Relaxed crystal structures

Y2GeS (I41/amd), relaxed in r2SCAN+rVV10:
{"group": "I4_1/amd", "origin": 2, "cell": {"a": 5.703, "c": 11.43}, "sites": [["Y", "8e", 0, 0.25, 0.1255], ["Ge", "4a", 0, 0.75, 0.125], ["S", "4b", 0, 0.25, 0.375]]}

La2GeS (P4/mmm), relaxed in r2SCAN+rVV10:
{"group": "P4/mmm", "cell": {"a": 4.294, "c": 6.058}, "sites": [["Ge", "1a", 0, 0, 0], ["La", "1c", 0.5, 0.5, 0], ["La", "1b", 0, 0, 0.5], ["S", "1d", 0.5, 0.5, 0.5]]}

La2GeS (R-3m), relaxed in r2SCAN+rVV10:
{"group": "R-3m", "cell": {"a": 4.318, "c": 20.967}, "sites": [["Ge", "3a", 0, 0, 0], ["S", "3b", 0, 0, 0.5], ["La", "6c", 0, 0, 0.2501]]}

Ca5Ge2S (Cmcm), relaxed in r2SCAN:
{"group": "Cmcm", "cell": {"a": 14.854, "b": 8.546, "c": 6.804}, "sites": [["Ca", "8e", 0.3216, 0, 0], ["Ca", "4c", 0, 0.285, 0.25], ["Ca", "8g", 0.1321, 0.8627, 0.25], ["Ge", "8g", 0.3149, 0.6937, 0.25], ["S", "4c", 0, 0.6169, 0.25]]}

Ca3GeS (Cmcm), relaxed in r2SCAN+rVV10:
{"group": "Cmcm", "cell": {"a": 4.246, "b": 13.206, "c": 9.671}, "sites": [["S", "4a", 0, 0, 0], ["Ge", "4c", 0, 0.2511, 0.25], ["Ca", "4c", 0, 0.9017, 0.25], ["Ca", "8f", 0, 0.6447, 0.0641]]}

Ge4As2S (R-3m), relaxed in r2SCAN+rVV10:
{"group": "R-3m", "cell": {"a": 3.836, "c": 32.451}, "sites": [["S", "3a", 0, 0, 0], ["Ge", "6c", 0, 0, 0.1376], ["Ge", "6c", 0, 0, 0.2871], ["As", "6c", 0, 0, 0.4299]]}

Y2GeS (R-3m), relaxed in r2SCAN+rVV10:
{"group": "R-3m", "cell": {"a": 4.04, "c": 19.826}, "sites": [["Ge", "3a", 0, 0, 0], ["S", "3b", 0, 0, 0.5], ["Y", "6c", 0, 0, 0.251]]}
